Relaxed structures: R-3 ZnPtF6(01-12) on P63mc AlN(11-20)

1 cell of ZnPtF6(01-12) on 1 of AlN(11-20), with [2-1-10] along [0001]; the film is strained by +1.8% and −0.2% in the plane and −0.2% along its normal. The learned potential PET-MAD placed the film on the substrate, for up to three pairs of terminations. DFT then relaxed up to 6 Å on each side of the interface, with the rest of the substrate held and the rest of the film rigid, and the same atoms of each slab alone.

The interface (24 Al, 30 F, 24 N, 5 Pt and 5 Zn atoms), relaxed in r2SCAN+rVV10:
88
Lattice="4.9718 0 0 0 5.3721 0 0 0 50.4" pbc="T T F"
N 3.107 0.896 7.438
N 0.623 4.478 7.439
Al 4.869 0.734 7.609
Al 2.385 4.64 7.606
Al 2.488 1.804 8.921
Al 0.001 3.568 8.92
N 0.591 1.79 8.959
N 3.077 3.582 8.957
N 3.063 0.905 10.514
Al 4.963 0.891 10.533
N 0.577 4.468 10.514
Al 2.478 4.482 10.532
N 0.582 1.79 12.067
Al 2.478 1.794 12.069
N 3.068 3.582 12.066
Al 4.963 3.579 12.068
N 3.066 0.895 13.615
Al 4.963 0.895 13.615
N 0.58 4.477 13.615
Al 2.478 4.477 13.615
N 0.58 1.791 15.166
Al 2.478 1.791 15.166
N 3.066 3.581 15.166
Al 4.963 3.581 15.166
N 3.066 0.895 16.717
Al 4.963 0.895 16.717
N 0.58 4.477 16.717
Al 2.478 4.477 16.717
N 0.58 1.791 18.267
Al 2.478 1.791 18.267
N 3.066 3.581 18.267
Al 4.963 3.581 18.267
N 3.067 0.901 19.832
Al 4.968 0.896 19.838
N 0.584 4.479 19.808
Al 2.477 4.481 19.805
N 3.073 3.582 21.322
Al 4.962 3.576 21.348
N 0.582 1.778 21.424
Al 2.489 1.796 21.392
N 0.612 4.465 22.88
Al 2.501 4.47 22.896
N 3.072 0.883 22.976
Al 4.97 0.86 22.998
N 3.165 3.517 24.27
Al 4.946 3.487 24.328
Al 2.457 1.89 24.432
N 0.602 1.733 24.617
F 0.957 4.402 25.557
F 2.9 2.02 26.356
Zn 0.102 1.137 26.497
F 3.722 4.972 26.481
Pt 2.214 3.845 27.02
F 0.683 2.788 27.562
F 1.498 0.123 27.672
F 3.232 3.466 28.605
F 4.216 0.889 28.663
F 1.583 1.612 29.898
F 0.822 4.322 29.908
Pt 4.961 0.633 30.436
Zn 2.486 3.316 30.489
F 4.116 2.283 31.026
F 3.362 5.041 31.011
F 0.784 0.383 32.207
F 1.679 3.083 32.264
F 3.322 1.186 33.451
F 4.082 3.792 33.46
Zn 4.961 0.152 34.035
Pt 2.474 2.838 34.034
F 0.876 1.879 34.608
F 1.63 4.493 34.623
F 3.27 2.592 35.805
F 4.165 5.293 35.861
F 0.836 3.395 37.049
F 1.596 0.63 37.057
Pt 4.966 5.05 37.614
Zn 2.465 2.357 37.655
F 4.131 1.342 38.204
F 3.393 4.067 38.22
F 0.827 4.791 39.356
F 1.709 2.109 39.497
F 3.337 0.184 40.793
F 4.042 2.882 40.816
Zn 0.052 4.563 41.144
Pt 2.463 1.851 41.327
F 0.889 0.825 41.865
F 1.569 3.502 41.876
F 3.177 1.617 43.06

The strained slab of R-3 ZnPtF6(01-12) alone (30 F, 5 Pt and 5 Zn atoms), relaxed in r2SCAN+rVV10:
40
Lattice="4.9718 0 0 0 5.3721 0 0 0 32" pbc="T T F"
F 1.825 4.051 6.984
F 3.439 2.163 8.162
F 4.116 4.84 8.185
Pt 2.543 3.811 8.715
Zn 4.951 1.102 8.894
F 1.662 0.104 9.239
F 0.96 2.779 9.214
F 3.291 3.541 10.545
F 4.18 0.869 10.683
F 1.609 1.599 11.823
F 0.875 4.332 11.835
Pt 0.038 0.617 12.421
Zn 2.541 3.307 12.373
F 4.172 2.27 12.989
F 3.417 5.028 12.974
F 0.84 0.37 14.171
F 1.734 3.07 14.227
F 3.378 1.173 15.415
F 4.137 3.78 15.423
Zn 0.044 0.139 15.998
Pt 2.53 2.826 15.997
F 0.931 1.866 16.572
F 1.686 4.48 16.587
F 3.326 2.58 17.768
F 4.22 5.28 17.824
F 1.651 0.617 19.02
F 0.892 3.383 19.012
Zn 2.52 2.345 19.618
Pt 0.05 5.038 19.578
F 4.187 1.329 20.167
F 3.449 4.055 20.183
F 0.882 4.779 21.32
F 1.765 2.097 21.46
F 3.393 0.172 22.756
F 4.098 2.869 22.78
Zn 0.108 4.551 23.107
Pt 2.518 1.838 23.291
F 0.945 0.813 23.828
F 1.625 3.489 23.839
F 3.233 1.604 25.024
